Relaxed crystal structures

AuInMoS4 (Pca21), relaxed in r2SCAN+rVV10:
{"group": "Pca2_1", "cell": {"a": 6.17, "b": 3.579, "c": 26.553}, "sites": [["Au", "4a", 0.2423, 0.2272, 0], ["In", "4a", 0.0746, 0.7536, 0.1461], ["Mo", "4a", 0.0723, 0.6989, 0.8613], ["S", "4a", 0.0914, 0.7456, 0.7008], ["S", "4a", 0.0941, 0.7894, 0.3112], ["S", "4a", 0.241, 0.2507, 0.0855], ["S", "4a", 0.2435, 0.2174, 0.9142]]}

AuInMoS4 (P2), relaxed in r2SCAN+rVV10:
{"group": "P2", "cell": {"a": 6.197, "b": 5.443, "c": 18.963, "beta": 90.59}, "sites": [["Au", "2e", 0.0022, 0, 0.5755], ["Au", "2e", 0.4917, 0.5002, 0.2427], ["In", "2e", 0.0054, 0.4993, 0.6667], ["In", "2e", 0.495, 0.9994, 0.3351], ["Mo", "1a", 0, 0.3198, 0], ["Mo", "1c", 0.5, 0.3206, 0], ["Mo", "2e", 0.2499, 0.821, 0.0003], ["S", "2e", 0.0021, 0.9879, 0.0831], ["S", "2e", 0.2176, 0.7843, 0.2558], ["S", "2e", 0.2339, 0.2156, 0.7445], ["S", "2e", 0.2471, 0.4893, 0.9174], ["S", "2e", 0.2524, 0.4871, 0.0829], ["S", "2e", 0.2733, 0.2846, 0.4127], ["S", "2e", 0.2782, 0.715, 0.5872], ["S", "2e", 0.4971, 0.9882, 0.9167]]}

AuInMoS4 (Pc), relaxed in r2SCAN+rVV10:
{"group": "Pc", "cell": {"a": 7.906, "b": 18.301, "c": 6.483, "beta": 103.54}, "sites": [["Au", "2a", 0, 0.0535, 0], ["Au", "2a", 0.0006, 0.1514, 0.4984], ["Au", "2a", 0.0012, 0.2348, 0.0028], ["In", "2a", 0.5001, 0.049, 0.4999], ["In", "2a", 0.5001, 0.1591, 0.9999], ["In", "2a", 0.5017, 0.2465, 0.5004], ["Mo", "2a", 0.0768, 0.4997, 0.4382], ["Mo", "2a", 0.409, 0.4992, 0.7702], ["Mo", "2a", 0.7437, 0.4992, 0.6033], ["S", "2a", 0.1825, 0.4126, 0.716], ["S", "2a", 0.1827, 0.4148, 0.2161], ["S", "2a", 0.302, 0.1534, 0.6153], ["S", "2a", 0.3061, 0.2562, 0.1208], ["S", "2a", 0.3065, 0.0522, 0.1094], ["S", "2a", 0.5155, 0.4131, 0.5451], ["S", "2a", 0.5177, 0.4146, 0.0499], ["S", "2a", 0.6935, 0.0521, 0.8902], ["S", "2a", 0.6957, 0.2555, 0.8801], ["S", "2a", 0.699, 0.153, 0.384], ["S", "2a", 0.8506, 0.4129, 0.3794], ["S", "2a", 0.8516, 0.4146, 0.8834]]}

AuInS2 (I-42m), relaxed in r2SCAN+rVV10:
{"group": "I-42m", "cell": {"a": 5.583, "c": 12.923}, "sites": [["Au", "4e", 0, 0, 0.1106], ["In", "4d", 0, 0.5, 0.25], ["S", "8i", 0.2092, 0.2092, 0.37]]}

AuInMoS4 (P2), relaxed in r2SCAN+rVV10:
{"group": "P2", "cell": {"a": 5.441, "b": 6.198, "c": 37.849, "beta": 92.55}, "sites": [["Au", "2e", 0.9882, 0, 0.4621], ["S", "2e", 0.2702, 0.2764, 0.4562], ["S", "2e", 0.7025, 0.7236, 0.4562], ["In", "2e", 0.4741, 0, 0.4166], ["In", "2e", 0.9742, 0.5, 0.4169], ["S", "2e", 0.7458, 0.2236, 0.3773], ["S", "2e", 0.178, 0.7764, 0.3773], ["Au", "2e", 0.4601, 0.5, 0.3714], ["Au", "2e", 0.4368, 0.5002, 0.2957], ["S", "2e", 0.7196, 0.7759, 0.2897], ["S", "2e", 0.1499, 0.2246, 0.2898], ["In", "2e", 0.4223, 0.0002, 0.2509], ["In", "2e", 0.9219, 0.4998, 0.2499], ["S", "2e", 0.1949, 0.7253, 0.2111], ["S", "2e", 0.6261, 0.2737, 0.2109], ["Au", "2e", 0.9087, -0.0003, 0.2045], ["S", "2e", 0.373, 0.0177, 0.1247], ["S", "2e", 0.3733, 0.5175, 0.1245], ["S", "2e", 0.8742, 0.2684, 0.1243], ["S", "2e", 0.8718, 0.7672, 0.1244], ["Mo", "2e", 0.6927, 0.0178, 0.0829], ["Mo", "2e", 0.6923, 0.5176, 0.0827], ["Mo", "2e", 0.1932, 0.2677, 0.0828], ["Mo", "2e", 0.1926, 0.7676, 0.083], ["S", "2e", 0.3474, 0.0174, 0.0413], ["S", "2e", 0.3468, 0.5179, 0.0412], ["S", "2e", 0.8474, 0.2674, 0.0412], ["S", "2e", 0.8472, 0.768, 0.0413]]}

AuInMoS4 (P2), relaxed in r2SCAN+rVV10:
{"group": "P2", "cell": {"a": 6.214, "b": 5.508, "c": 18.069, "beta": 90.12}, "sites": [["Au", "1a", 0, 0, 0], ["Au", "1c", 0.5, 0.4977, 0], ["Au", "2e", 0.4966, 0.6614, 0.2449], ["In", "2e", 0.0002, 0.684, 0.8468], ["In", "2e", 0.4984, 0.1857, 0.849], ["Mo", "1b", 0, 0.4871, 0.5], ["Mo", "1d", 0.5, 0.488, 0.5], ["Mo", "2e", 0.2498, 0.9884, 0.5003], ["S", "2e", 0.0001, 0.1556, 0.5868], ["S", "2e", 0.21, 0.3866, 0.925], ["S", "2e", 0.2194, 0.3842, 0.2319], ["S", "2e", 0.2335, 0.9476, 0.7663], ["S", "2e", 0.2492, 0.6572, 0.4138], ["S", "2e", 0.2502, 0.6548, 0.5866], ["S", "2e", 0.2865, 0.8824, 0.076], ["S", "2e", 0.4991, 0.1561, 0.4131]]}

AuInMoS4 (P-3), relaxed in r2SCAN+rVV10:
{"group": "P-3", "cell": {"a": 6.445, "c": 38.229}, "sites": [["Au", "2d", "1/3", "2/3", 0.4976], ["S", "2c", 0, 0, 0.4418], ["S", "2d", "1/3", "2/3", 0.4382], ["S", "2d", "2/3", "1/3", 0.443], ["In", "6g", 0.3308, 1.0124, 0.4052], ["S", "6g", 0.6578, 1.0036, 0.3636], ["In", "2d", "2/3", "1/3", 0.3281], ["S", "2d", "2/3", "1/3", 0.2648], ["Au", "6g", 0.4921, 0.5088, 0.234], ["S", "2d", "1/3", "2/3", 0.1959], ["S", "2d", "2/3", "1/3", 0.1213], ["S", "6g", 0.1661, 0.3322, 0.1211], ["Mo", "2d", "1/3", "2/3", 0.081], ["Mo", "6g", 0.8333, 0.6666, 0.0808], ["S", "2d", "2/3", "1/3", 0.0406], ["S", "6g", 0.1668, 0.3337, 0.0406]]}

AuInMoS4 (P2), relaxed in r2SCAN+rVV10:
{"group": "P2", "cell": {"a": 12.631, "b": 5.525, "c": 18.981, "beta": 92.61}, "sites": [["In", "2e", 0.7415, 0.973, 0.3356], ["In", "2e", 0.4726, -0.0633, 0.3439], ["In", "2e", 0.2397, 0.4311, 0.3318], ["In", "2e", 0.972, 0.4694, 0.347], ["S", "2e", 0.6219, 0.0707, 0.4336], ["S", "2e", 0.1252, 0.3288, 0.4323], ["S", "2e", 0.8661, 0.7403, 0.4188], ["S", "2e", 0.3655, 0.6638, 0.4146], ["Au", "2e", 0.0048, 1.017, 0.4217], ["Au", "2e", 0.503, 0.3851, 0.4209], ["S", "2e", 0.5937, 0.8397, 0.2469], ["S", "2e", 0.0868, 0.5732, 0.2473], ["S", "2e", 0.3454, 0.1613, 0.2592], ["S", "2e", 0.8468, 0.2404, 0.2622], ["Au", "2e", 0.2079, -0.117, 0.2563], ["Au", "2e", 0.7112, 0.5226, 0.2573], ["Mo", "1a", 0, 0.2953, 0], ["Mo", "1c", 0.5, 0.2962, 0], ["Mo", "2e", 0.25, 0.2952, -0.0026], ["Mo", "2e", 0.1247, 0.7955, -0.0016], ["Mo", "2e", 0.3748, 0.7955, -0.002], ["S", "2e", 0.0076, 0.963, 0.0824], ["S", "2e", 0.2553, 0.9631, 0.0797], ["S", "2e", 0.5028, 0.9637, 0.0816], ["S", "2e", 0.7559, 0.9612, 0.0846], ["S", "2e", 0.1325, 0.4622, 0.0799], ["S", "2e", 0.379, 0.4642, 0.0806], ["S", "2e", 0.6293, 0.4615, 0.0838], ["S", "2e", 0.8823, 0.4626, 0.0837]]}

AuInMoS4 (P21), relaxed in r2SCAN+rVV10:
{"group": "P2_1", "cell": {"a": 6.315, "b": 5.473, "c": 17.31, "beta": 94.71}, "sites": [["Au", "2a", 0.1955, 0, 0.2674], ["Au", "2a", 0.3041, 0.5085, 0.7325], ["In", "2a", 0.1052, 0.268, 0.5838], ["In", "2a", 0.3944, 0.2367, 0.4163], ["Mo", "2a", 0.125, 0.8051, 0.9998], ["Mo", "2a", 0.375, 0.3046, 0.0004], ["S", "2a", 0.0058, 0.7382, 0.5601], ["S", "2a", 0.054, 0.1936, 0.7217], ["S", "2a", 0.1049, 0.4721, 0.9101], ["S", "2a", 0.1451, 0.472, 0.0909], ["S", "2a", 0.3544, 0.9719, 0.9092], ["S", "2a", 0.3957, 0.9702, 0.0903], ["S", "2a", 0.4462, 0.3141, 0.2786], ["S", "2a", 0.4946, 0.7673, 0.4398]]}

AuInMoS4 (P1), relaxed in r2SCAN+rVV10:
{"group": "P1", "cell": {"a": 6.312, "b": 5.486, "c": 17.265, "alpha": 90, "beta": 95.24, "gamma": 89.99}, "sites": [["Mo", "1a", 0, 0.305, 0], ["Mo", "1a", 0.5001, 0.3045, 0.0003], ["Mo", "1a", 0.2499, 0.805, -0.0003], ["Mo", "1a", 0.7499, 0.8045, -0.0006], ["S", "1a", 0.0221, 0.9722, 0.09], ["S", "1a", 0.5228, 0.9703, 0.0904], ["S", "1a", 0.2725, 0.4719, 0.0911], ["S", "1a", 0.773, 0.4722, 0.0909], ["S", "1a", 0.9776, 0.9721, 0.9087], ["S", "1a", 0.4769, 0.972, 0.9088], ["S", "1a", 0.2277, 0.4722, 0.9097], ["S", "1a", 0.7271, 0.4703, 0.9093], ["Au", "1a", 0.3119, 0.0071, 0.2681], ["Au", "1a", 0.8123, 0.0031, 0.268], ["S", "1a", 0.0653, 0.6951, 0.2789], ["S", "1a", 0.5651, 0.3142, 0.2793], ["In", "1a", 0.1713, 0.7693, 0.4181], ["In", "1a", 0.6715, 0.2369, 0.4182], ["S", "1a", 0.0824, 0.2379, 0.4393], ["S", "1a", 0.5823, 0.7692, 0.4392], ["S", "1a", 0.1126, 0.7379, 0.5604], ["S", "1a", 0.6126, 0.2691, 0.5604], ["In", "1a", 0.2121, 0.2694, 0.5816], ["In", "1a", 0.7122, 0.7369, 0.5815], ["S", "1a", 0.1755, 0.1951, 0.7207], ["S", "1a", 0.6752, 0.8141, 0.7204], ["Au", "1a", 0.4274, 0.5071, 0.7316], ["Au", "1a", 0.9279, 0.503, 0.7317]]}

AuInMoS4 (P2), relaxed in r2SCAN+rVV10:
{"group": "P2", "cell": {"a": 5.486, "b": 6.313, "c": 34.33, "beta": 92.43}, "sites": [["S", "2e", 0.3461, 0.0001, 0.0453], ["S", "2e", 0.3462, 0.5, 0.0453], ["S", "2e", 0.8458, 0.2504, 0.0454], ["S", "2e", 0.8458, 0.7498, 0.0453], ["Mo", "2e", 0.6917, 0.0001, 0.0908], ["Mo", "2e", 0.6913, 0.5002, 0.091], ["Mo", "2e", 0.191, 0.2501, 0.0907], ["Mo", "2e", 0.191, 0.7501, 0.0907], ["S", "2e", 0.3709, 0, 0.136], ["S", "2e", 0.369, 0.5001, 0.1362], ["S", "2e", 0.8704, 0.2499, 0.1365], ["S", "2e", 0.8705, 0.7505, 0.1364], ["Au", "2e", 0.4296, 0.2451, 0.2253], ["Au", "2e", 0.4255, 0.7456, 0.2252], ["S", "2e", 0.119, 0.9958, 0.2307], ["S", "2e", 0.7382, 0.4956, 0.2309], ["In", "2e", 0.2119, 0.0672, 0.3005], ["In", "2e", 0.6793, 0.5675, 0.3005], ["S", "2e", 0.6832, 0.9731, 0.3111], ["S", "2e", 0.2144, 0.4729, 0.311], ["S", "2e", 0.1994, 0.9727, 0.3718], ["S", "2e", 0.7305, 0.4728, 0.3718], ["In", "2e", 0.7346, 0.0673, 0.3824], ["In", "2e", 0.2009, 0.5673, 0.3824], ["S", "2e", 0.6755, 0.9916, 0.4519], ["S", "2e", 0.297, 0.4916, 0.4519], ["Au", "2e", 0.99, 0.2409, 0.4577], ["Au", "2e", 0.9856, 0.741, 0.4577]]}

AuInMoS4 (P-4m2), relaxed in r2SCAN+rVV10:
{"group": "P-4m2", "cell": {"a": 7.344, "c": 10.409}, "sites": [["Mo", "4j", 0.2029, 0, 0.0968], ["S", "4j", 0.2431, 0, 0.8755], ["In", "4k", 0.7526, 0.5, 0.6409], ["S", "4k", 0.7349, 0.5, 0.3874], ["S", "4j", 0.2487, 0, 0.3376], ["S", "4k", 0.7966, 0.5, 0.8997], ["Au", "1d", 0, 0, 0.5], ["Au", "1b", 0.5, 0.5, 0], ["Au", "2g", 0, 0.5, 0.2623]]}

AuInS2 (Iba2), relaxed in r2SCAN+rVV10:
{"group": "Iba2", "cell": {"a": 21.91, "b": 5.407, "c": 6.221}, "sites": [["Au", "8c", 0.0663, 0.0017, 0.243], ["S", "8c", 0.0756, 0.6818, 0.9933], ["In", "8c", 0.1848, 0.7551, 0.0707], ["S", "8c", 0.2023, 0.2356, 0.9812]]}

AuInMoS4 (P21), relaxed in r2SCAN+rVV10:
{"group": "P2_1", "cell": {"a": 6.236, "b": 5.468, "c": 18.554, "beta": 94.27}, "sites": [["Au", "2a", 0.2064, 0, 0.2508], ["Au", "2a", 0.2898, 0.5038, 0.7203], ["In", "2a", 0.2144, 0.5124, 0.3396], ["In", "2a", 0.2526, 0.0062, 0.507], ["Mo", "2a", 0.1248, 0.1962, 0.0002], ["Mo", "2a", 0.3753, 0.697, 0.0003], ["S", "2a", 0.008, 0.2685, 0.5757], ["S", "2a", 0.0493, 0.8085, 0.7449], ["S", "2a", 0.1073, 0.5279, 0.9156], ["S", "2a", 0.1438, 0.5295, 0.0849], ["S", "2a", 0.3556, 0.0293, 0.9152], ["S", "2a", 0.3942, 0.0304, 0.0848], ["S", "2a", 0.4642, 0.6914, 0.2578], ["S", "2a", 0.4722, 0.2468, 0.4239]]}

AuInMoS4 (P2), relaxed in r2SCAN+rVV10:
{"group": "P2", "cell": {"a": 5.531, "b": 6.189, "c": 36.97, "beta": 91.41}, "sites": [["In", "1b", 0, 0, 0.5], ["In", "1d", 0.5, 0.5003, 0.5], ["S", "2e", 0.2326, 0.2547, 0.4618], ["S", "2e", 0.7541, 0.7463, 0.4617], ["In", "2e", 0.4862, 0.0006, 0.4237], ["S", "2e", 0.7572, 0.2564, 0.3958], ["S", "2e", 0.213, 0.7426, 0.395], ["In", "2e", -0.0263, 0.0006, 0.3509], ["In", "2e", 0.4824, 0.4993, 0.3541], ["S", "2e", 0.2249, 0.2551, 0.3194], ["S", "2e", 0.7196, 0.745, 0.3179], ["S", "2e", 0.7149, 0.2362, 0.2647], ["Au", "2e", -0.0315, -0.0061, 0.2329], ["Au", "2e", 0.4677, -0.0204, 0.2339], ["Au", "2e", -0.0308, 0.4796, 0.2332], ["Au", "2e", 0.469, 0.4941, 0.2338], ["S", "2e", 0.204, 0.7364, 0.2022], ["S", "2e", 0.3574, -0.0128, 0.1267], ["S", "2e", 0.3574, 0.4849, 0.1267], ["S", "2e", 0.8568, 0.2361, 0.127], ["S", "2e", 0.8552, 0.7361, 0.1268], ["Mo", "2e", 0.6815, -0.0136, 0.0844], ["Mo", "2e", 0.6815, 0.4858, 0.0844], ["Mo", "2e", 0.1812, 0.2361, 0.0844], ["Mo", "2e", 0.1816, 0.7361, 0.0846], ["S", "2e", 0.3426, -0.0142, 0.0421], ["S", "2e", 0.3426, 0.4864, 0.0421], ["S", "2e", 0.8428, 0.2361, 0.0421], ["S", "2e", 0.8432, 0.7361, 0.0422]]}

AuInMoS4 (P21/c), relaxed in r2SCAN+rVV10:
{"group": "P2_1/c", "cell": {"a": 5.463, "b": 36.77, "c": 6.215, "beta": 90.15}, "sites": [["Au", "4e", 0.1782, 0.0304, 0.4297], ["Au", "4e", 0.1862, 0.1245, 0.4283], ["In", "4e", 0.1864, 0.0784, 0.928], ["In", "4e", 0.3121, 0.5779, 0.0718], ["Mo", "4e", 0.0088, 0.2498, 0.447], ["Mo", "4e", 0.4904, 0.7499, 0.3032], ["S", "4e", 0.0945, 0.6187, 0.7974], ["S", "4e", 0.0949, 0.5382, 0.3509], ["S", "4e", 0.1756, 0.2074, 0.1963], ["S", "4e", 0.1779, 0.2075, 0.6981], ["S", "4e", 0.3229, 0.7074, 0.5535], ["S", "4e", 0.3239, 0.707, 0.0527], ["S", "4e", 0.4645, 0.038, 0.702], ["S", "4e", 0.4671, 0.1183, 0.1543]]}

AuInMoS4 (P-1), relaxed in r2SCAN+rVV10:
{"group": "P-1", "cell": {"a": 5.453, "b": 6.207, "c": 36.221, "alpha": 88.24, "beta": 91.76, "gamma": 89.93}, "sites": [["Au", "2i", 0.1841, 0.4235, 0.0306], ["S", "2i", 0.9085, 0.1434, 0.0388], ["S", "2i", 0.475, 0.6935, 0.0389], ["In", "2i", 0.2001, 0.9127, 0.0794], ["In", "2i", 0.7023, 0.4126, 0.0799], ["S", "2i", 0.9941, 0.6284, 0.1205], ["S", "2i", 0.427, 0.1792, 0.1203], ["Au", "2i", 0.7181, 0.906, 0.1286], ["Au", "2i", 0.0857, 0.0371, 0.1897], ["S", "2i", 0.8098, 0.314, 0.1982], ["S", "2i", 0.3777, 0.765, 0.198], ["In", "2i", 0.6056, 0.0293, 0.2394], ["In", "2i", 0.1043, 0.5297, 0.2384], ["S", "2i", 0.8956, 0.7947, 0.2801], ["S", "2i", 0.3272, 0.247, 0.2797], ["Au", "2i", 0.6121, 0.5202, 0.2865], ["S", "2i", 0.6402, 0.2729, 0.3702], ["S", "2i", 0.6378, 0.7741, 0.3702], ["S", "2i", 0.1388, 0.0233, 0.37], ["S", "2i", 0.1391, 0.5234, 0.3698], ["Mo", "2i", 0.3154, 0.2655, 0.4134], ["Mo", "2i", 0.3148, 0.7656, 0.4135], ["Mo", "2i", 0.8158, 0.0155, 0.4136], ["Mo", "2i", 0.8153, 0.5157, 0.4134], ["S", "2i", 0.6568, 0.2582, 0.4569], ["S", "2i", 0.6566, 0.7576, 0.457], ["S", "2i", 0.1572, 0.008, 0.457], ["S", "2i", 0.1565, 0.5075, 0.4568]]}
